Relaxed structures: P63/mmc WB2(0001) on I-42m Cu2CdSnTe4(001)

15 cells of WB2(0001) on 3 of Cu2CdSnTe4(001), with [11-20] along [110]; the film is strained by +1.3% and −2.5% in the plane and +0.5% along its normal. The learned potential PET-MAD placed the film on the substrate, for up to three pairs of terminations. DFT then relaxed up to 6 Å on each side of the interface, with the rest of the substrate held and the rest of the film rigid, and the same atoms of each slab alone.

The interface (120 B, 12 Cd, 24 Cu, 12 Sn, 48 Te and 60 W atoms), relaxed in r2SCAN+rVV10:
276
Lattice="6.2137 6.2137 0 -12.4273 6.2137 0 0 0 50.4" pbc="T T F"
Te -1.33 1.679 7.227
Te -4.843 4.562 7.228
Te 1.371 4.562 7.228
Cu -9.313 6.241 7.234
Cu -3.099 6.241 7.234
Cu 3.115 6.241 7.234
Te -7.543 7.892 7.227
Te -1.33 7.892 7.227
Te -4.843 10.776 7.228
Cd -3.11 3.095 8.935
Cd -9.323 9.309 8.935
Cd -3.11 9.309 8.935
Sn -6.218 6.207 9.007
Sn -0.005 6.207 9.007
Sn -6.218 12.421 9.007
Te -7.772 4.668 10.743
Te -1.558 4.668 10.743
Te 4.655 4.668 10.743
Te -10.878 7.753 10.744
Te -4.664 7.753 10.744
Te 1.55 7.753 10.744
Cu -6.214 3.107 12.071
Cu 0 3.107 12.071
Cu -9.321 6.214 12.071
Cu -3.107 6.214 12.071
Cu 3.107 6.214 12.071
Cu -6.214 9.32 12.071
Te -1.566 1.566 13.405
Te -4.648 4.648 13.405
Te 1.566 4.648 13.405
Te -7.78 7.78 13.405
Te -1.566 7.78 13.405
Te -4.648 10.861 13.405
Cd 0 0 15.158
Sn -3.107 3.107 15.158
Sn 3.107 3.107 15.158
Cd -6.214 6.214 15.158
Cd 0 6.214 15.158
Sn -3.107 9.32 15.158
Te 1.566 1.566 16.912
Te -7.78 4.648 16.912
Te -1.566 4.648 16.912
Te 4.648 4.648 16.912
Te -4.648 7.78 16.912
Te 1.566 7.78 16.912
Cu -6.214 3.107 18.246
Cu 0 3.107 18.246
Cu -9.321 6.214 18.246
Cu -3.107 6.214 18.246
Cu 3.107 6.214 18.246
Cu -6.214 9.32 18.246
Te -1.541 1.541 19.58
Te -4.673 4.673 19.58
Te 1.541 4.673 19.58
Te -7.755 7.755 19.58
Te -1.541 7.755 19.58
Te -4.673 10.886 19.58
Sn 0 0 21.334
Cd -3.107 3.107 21.334
Cd 3.107 3.107 21.334
Sn -6.214 6.214 21.334
Sn 0 6.214 21.334
Cd -3.107 9.32 21.334
Te 1.541 1.541 23.087
Te -7.755 4.673 23.087
Te -1.541 4.673 23.087
Te 4.673 4.673 23.087
Te -4.673 7.755 23.087
Te 1.541 7.755 23.087
Cu -6.214 3.107 24.421
Cu 0 3.107 24.421
Cu -9.321 6.214 24.421
Cu -3.107 6.214 24.421
Cu 3.107 6.214 24.421
Cu -6.214 9.32 24.421
Cd -0.196 0.331 25.458
Te -2.116 2.139 25.651
Te -8.077 8.212 25.706
Te -4.534 4.537 25.788
Te 1.776 4.337 25.939
Cd -6.972 5.76 25.94
Te -1.865 8.034 25.943
Te -4.651 10.789 25.885
Cd 0.523 6.733 25.975
Sn -7.878 9.573 28.495
Sn -4.214 3.974 28.606
Cu 1.826 4.039 28.626
Te -1.075 4.793 28.616
Te -5.369 7.066 28.607
Cu -1.252 7.638 28.623
Sn -3.468 9.118 28.613
Cu -5.52 10.784 28.559
Te -0.769 0.576 28.698
Te -7.433 4.692 28.694
Te 2.142 7.095 28.661
Te -9.886 7.238 28.674
W -2.07 1.517 30.842
W 0.097 3.63 30.847
W -5.701 5.252 30.777
W -8.623 6.059 30.822
W -11.487 6.877 30.839
W -6.515 8.185 30.846
W -9.463 8.984 30.829
W -2.761 4.399 30.888
W 2.132 5.56 30.896
W -0.771 6.445 30.889
W -3.623 7.294 30.886
W 1.263 8.516 30.871
W -1.569 9.293 30.882
W -4.499 10.236 30.934
W -7.326 11.077 30.853
B -4.503 4.013 32.342
B -7.387 4.825 32.35
B -8.213 7.754 32.336
B 1.301 2.36 32.357
B -1.603 3.179 32.374
B 3.392 4.43 32.375
B 0.467 5.247 32.386
B -10.285 5.679 32.381
B -2.423 6.082 32.39
B 5.425 6.518 32.353
B -5.323 6.924 32.352
B 2.511 7.315 32.369
B -0.37 8.142 32.404
B -3.252 8.974 32.383
B -6.161 9.828 32.388
B -2.013 1.51 33.002
B 0.074 3.568 33.004
B -2.841 4.407 33.027
B -5.725 5.243 32.983
B 2.151 5.648 33.025
B -8.609 6.074 33.004
B -0.753 6.473 33.031
B -11.522 6.915 33.014
B -3.658 7.309 33.009
B -6.558 8.149 33.001
B 1.298 8.563 33.01
B -9.441 8.964 32.999
B -1.58 9.38 33.017
B -4.476 10.22 33.048
B -7.384 11.051 33.002
W 1.304 2.357 34.605
W -1.596 3.185 34.615
W -4.504 4.018 34.616
W 3.372 4.427 34.632
W -7.394 4.851 34.578
W 0.467 5.254 34.626
W -10.294 5.685 34.621
W -2.431 6.084 34.63
W 5.435 6.519 34.589
W -5.341 6.912 34.591
W 2.538 7.325 34.614
W -8.226 7.743 34.602
W -0.363 8.158 34.638
W -3.257 8.99 34.648
W -6.158 9.822 34.628
B -2.019 1.536 36.218
B -0.357 1.946 36.219
B -3.257 2.774 36.219
B -6.157 3.603 36.219
B 0.053 3.608 36.218
B 1.714 4.017 36.219
B -2.847 4.436 36.218
B -1.186 4.846 36.219
B -5.747 5.265 36.218
B -4.085 5.674 36.219
B 2.124 5.679 36.218
B -8.646 6.093 36.218
B 3.785 6.088 36.219
B -6.985 6.503 36.219
B -0.776 6.507 36.218
B -11.546 6.922 36.218
B 0.886 6.917 36.219
B -9.885 7.331 36.219
B -3.675 7.336 36.218
B -2.014 7.745 36.219
B -6.575 8.164 36.218
B -4.914 8.574 36.219
B 1.295 8.579 36.218
B -9.475 8.993 36.218
B -7.814 9.402 36.219
B -1.604 9.407 36.218
B -4.504 10.236 36.218
B -2.843 10.645 36.219
B -7.404 11.064 36.218
B -5.742 11.473 36.219
W 1.301 2.36 37.827
W -1.599 3.188 37.827
W -4.499 4.017 37.827
W 3.372 4.431 37.827
W -7.398 4.846 37.827
W 0.472 5.26 37.827
W -10.298 5.674 37.827
W -2.427 6.088 37.827
W 5.443 6.502 37.827
W -5.327 6.917 37.827
W 2.543 7.331 37.827
W -8.227 7.745 37.827
W -0.356 8.159 37.827
W -3.256 8.988 37.827
W -6.156 9.816 37.827
B -2 1.518 39.388
B 0.071 3.589 39.388
B -2.828 4.418 39.388
B -5.728 5.246 39.388
B 2.143 5.66 39.388
B -8.628 6.074 39.388
B -0.757 6.489 39.388
B -11.527 6.903 39.388
B -3.657 7.317 39.388
B -6.556 8.146 39.388
B 1.314 8.56 39.388
B -9.456 8.974 39.388
B -1.585 9.389 39.388
B -4.485 10.217 39.388
B -7.385 11.045 39.388
B 1.3 2.362 40.036
B -1.6 3.19 40.036
B -4.499 4.019 40.036
B 3.371 4.433 40.036
B -7.399 4.847 40.036
B 0.472 5.262 40.036
B -10.299 5.676 40.036
B -2.428 6.09 40.036
B 5.442 6.504 40.036
B -5.328 6.919 40.036
B 2.543 7.333 40.036
B -8.228 7.747 40.036
B -0.357 8.161 40.036
B -3.257 8.99 40.036
B -6.156 9.818 40.036
W -1.997 1.52 41.629
W 0.074 3.591 41.629
W -2.826 4.42 41.629
W -5.725 5.248 41.629
W 2.146 5.663 41.629
W -8.625 6.077 41.629
W -0.754 6.491 41.629
W -11.525 6.905 41.629
W -3.654 7.32 41.629
W -6.554 8.148 41.629
W 1.317 8.562 41.629
W -9.453 8.977 41.629
W -1.583 9.391 41.629
W -4.482 10.219 41.629
W -7.382 11.048 41.629
B -0.34 1.932 43.209
B 1.321 2.341 43.22
B -3.24 2.761 43.209
B -1.579 3.169 43.22
B -6.14 3.589 43.209
B -4.479 3.998 43.22
B 1.731 4.003 43.209
B 3.392 4.412 43.22
B -7.378 4.826 43.22
B -1.169 4.832 43.209
B 0.492 5.24 43.22
B -10.278 5.655 43.22
B -4.069 5.66 43.209
B -2.407 6.069 43.22
B 3.802 6.075 43.209
B -6.968 6.489 43.209
B 5.463 6.483 43.22
B -5.307 6.897 43.22
B 0.902 6.903 43.209
B -9.868 7.317 43.209
B 2.564 7.312 43.22
B -8.207 7.726 43.22
B -1.997 7.732 43.209
B -0.336 8.14 43.22
B -4.897 8.56 43.209
B -3.236 8.969 43.22
B -7.797 9.389 43.209
B -6.136 9.797 43.22
B -2.826 10.631 43.209
B -5.726 11.46 43.209

The strained slab of P63/mmc WB2(0001) alone (120 B and 60 W atoms), relaxed in r2SCAN+rVV10:
180
Lattice="6.2137 6.2137 0 -12.4273 6.2137 0 0 0 25.6" pbc="T T F"
W -1.98 1.482 6.617
W 0.091 3.554 6.617
W -2.809 4.382 6.617
W -5.709 5.211 6.617
W 2.162 5.625 6.617
W -8.608 6.039 6.617
W -0.738 6.453 6.617
W -11.508 6.868 6.617
W -3.637 7.282 6.617
W -6.537 8.11 6.617
W 1.334 8.525 6.617
W -9.437 8.939 6.617
W -1.566 9.353 6.617
W -4.466 10.182 6.617
W -7.365 11.01 6.617
B 1.313 2.337 8.113
B -1.587 3.165 8.113
B -4.487 3.994 8.113
B 3.384 4.408 8.113
B -7.386 4.822 8.113
B 0.484 5.236 8.113
B -10.286 5.651 8.113
B -2.416 6.065 8.113
B 5.455 6.479 8.113
B -5.315 6.893 8.113
B 2.555 7.308 8.113
B -8.215 7.722 8.113
B -0.344 8.136 8.113
B -3.244 8.964 8.113
B -6.144 9.793 8.113
B -1.991 1.494 8.741
B 0.08 3.566 8.741
B -2.82 4.394 8.741
B -5.719 5.222 8.741
B 2.151 5.637 8.741
B -8.619 6.051 8.741
B -0.748 6.465 8.741
B -11.519 6.88 8.741
B -3.648 7.294 8.741
B -6.548 8.122 8.741
B 1.323 8.537 8.741
B -9.447 8.951 8.741
B -1.577 9.365 8.741
B -4.477 10.193 8.741
B -7.376 11.022 8.741
W 1.309 2.338 10.359
W -1.59 3.166 10.359
W -4.49 3.995 10.359
W 3.381 4.409 10.359
W -7.39 4.823 10.359
W 0.481 5.238 10.359
W -10.29 5.652 10.359
W -2.419 6.066 10.359
W 5.452 6.48 10.359
W -5.319 6.895 10.359
W 2.552 7.309 10.359
W -8.218 7.723 10.359
W -0.348 8.137 10.359
W -3.247 8.966 10.359
W -6.147 9.794 10.359
B -2.007 1.515 11.959
B -0.346 1.924 11.96
B -3.245 2.753 11.96
B -6.145 3.581 11.96
B 0.064 3.586 11.959
B 1.726 3.995 11.96
B -2.835 4.414 11.959
B -1.174 4.824 11.96
B -5.735 5.243 11.959
B -4.074 5.652 11.96
B 2.135 5.657 11.959
B -8.635 6.071 11.959
B 3.797 6.067 11.96
B -6.974 6.481 11.96
B -0.764 6.486 11.959
B -11.535 6.9 11.959
B 0.897 6.895 11.96
B -9.873 7.309 11.96
B -3.664 7.314 11.959
B -2.003 7.723 11.96
B -6.564 8.143 11.959
B -4.902 8.552 11.96
B 1.307 8.557 11.959
B -9.463 8.971 11.959
B -7.802 9.38 11.96
B -1.593 9.385 11.959
B -4.493 10.214 11.959
B -2.831 10.623 11.96
B -7.392 11.042 11.959
B -5.731 11.452 11.96
W 1.312 2.338 13.568
W -1.587 3.167 13.568
W -4.487 3.995 13.568
W 3.384 4.41 13.568
W -7.387 4.824 13.568
W 0.484 5.238 13.568
W -10.287 5.652 13.568
W -2.416 6.066 13.568
W 5.455 6.481 13.568
W -5.316 6.895 13.568
W 2.555 7.309 13.568
W -8.215 7.723 13.568
W -0.345 8.138 13.568
W -3.244 8.966 13.568
W -6.144 9.795 13.568
B -1.988 1.496 15.129
B 0.083 3.567 15.129
B -2.817 4.396 15.129
B -5.716 5.224 15.129
B 2.154 5.639 15.129
B -8.616 6.053 15.129
B -0.745 6.467 15.129
B -11.516 6.881 15.129
B -3.645 7.296 15.129
B -6.545 8.124 15.129
B 1.326 8.538 15.129
B -9.445 8.953 15.129
B -1.574 9.367 15.129
B -4.474 10.195 15.129
B -7.373 11.024 15.129
B 1.312 2.34 15.777
B -1.588 3.169 15.777
B -4.488 3.997 15.777
B 3.383 4.412 15.777
B -7.388 4.826 15.777
B 0.483 5.24 15.777
B -10.287 5.654 15.777
B -2.417 6.068 15.777
B 5.454 6.483 15.777
B -5.316 6.897 15.777
B 2.554 7.311 15.777
B -8.216 7.725 15.777
B -0.345 8.14 15.777
B -3.245 8.968 15.777
B -6.145 9.797 15.777
W -1.986 1.499 17.37
W 0.086 3.57 17.37
W -2.814 4.398 17.37
W -5.714 5.227 17.37
W 2.157 5.641 17.37
W -8.613 6.055 17.37
W -0.743 6.47 17.37
W -11.513 6.884 17.37
W -3.643 7.298 17.37
W -6.542 8.127 17.37
W 1.329 8.541 17.37
W -9.442 8.955 17.37
W -1.571 9.369 17.37
W -4.471 10.198 17.37
W -7.371 11.026 17.37
B -0.329 1.91 18.95
B 1.332 2.319 18.96
B -3.229 2.739 18.95
B -1.567 3.147 18.96
B -6.128 3.568 18.95
B -4.467 3.976 18.96
B 1.742 3.982 18.95
B 3.404 4.39 18.96
B -7.367 4.804 18.96
B -1.157 4.81 18.95
B 0.504 5.219 18.96
B -10.267 5.633 18.96
B -4.057 5.639 18.95
B -2.396 6.047 18.96
B 3.814 6.053 18.95
B -6.957 6.467 18.95
B 5.475 6.461 18.96
B -5.296 6.876 18.96
B 0.914 6.881 18.95
B -9.856 7.296 18.95
B 2.575 7.29 18.96
B -8.195 7.704 18.96
B -1.986 7.71 18.95
B -0.325 8.118 18.96
B -4.885 8.538 18.95
B -3.224 8.947 18.96
B -7.785 9.367 18.95
B -6.124 9.775 18.96
B -2.814 10.61 18.95
B -5.714 11.438 18.95
